Relaxed crystal structures

Tl4MnI6 (Im-3m), relaxed in r2SCAN+U+rVV10:
{"group": "Im-3m", "cell": {"a": 9.802}, "sites": [["Tl", "8c", 0.25, 0.25, 0.25], ["Mn", "2a", 0, 0, 0], ["I", "12e", 0.3006, 0, 0]]}

Mn2OI2 (I4/mmm), relaxed in r2SCAN+U+rVV10:
{"group": "I4/mmm", "cell": {"a": 4.179, "c": 14.305}, "sites": [["Mn", "4c", 0, 0.5, 0], ["O", "2a", 0, 0, 0], ["I", "4e", 0, 0, 0.353]]}

Mn4NI5 (I-4), relaxed in r2SCAN+U+rVV10:
{"group": "I-4", "cell": {"a": 9.807, "c": 6.698}, "sites": [["N", "2a", 0, 0, 0], ["Mn", "8g", 0.1591, 0.0723, 0.1481], ["I", "8g", 0.1398, 0.3391, -0.0283], ["I", "2b", 0, 0, 0.5]]}

MnMo2I8 (C2/m), relaxed in r2SCAN+U+rVV10:
{"group": "C2/m", "cell": {"a": 14.194, "b": 8.581, "c": 6.701, "beta": 92.09}, "sites": [["Mn", "2a", 0, 0, 0], ["Mo", "2b", 0, 0.5, 0], ["Mo", "2d", 0, 0.5, 0.5], ["I", "4i", 0.1557, 0, 0.2269], ["I", "4i", 0.3408, 0, 0.737], ["I", "8j", 0.0869, 0.2743, 0.7569]]}

MnW2I8 (C2/m), relaxed in r2SCAN+U+rVV10:
{"group": "C2/m", "cell": {"a": 14.189, "b": 8.607, "c": 6.624, "beta": 91.78}, "sites": [["Mn", "2a", 0, 0, 0], ["W", "2b", 0, 0.5, 0], ["W", "2d", 0, 0.5, 0.5], ["I", "4i", 0.1549, 0, 0.2301], ["I", "4i", 0.3405, 0, 0.7385], ["I", "8j", 0.0871, 0.2752, 0.7558]]}

TlMnHI2 (P4/mmm), relaxed in r2SCAN+U+rVV10:
{"group": "P4/mmm", "cell": {"a": 5.945, "c": 3.863}, "sites": [["Tl", "1d", 0.5, 0.5, 0.5], ["Mn", "1a", 0, 0, 0], ["H", "1b", 0, 0, 0.5], ["I", "2f", 0, 0.5, 0]]}

Mn2OI2 (I4/mmm), relaxed in HSE06:
{"group": "I4/mmm", "cell": {"a": 4.179, "c": 15.941}, "sites": [["Mn", "4c", 0, 0.5, 0], ["O", "2a", 0, 0, 0], ["I", "4e", 0, 0, 0.368]]}
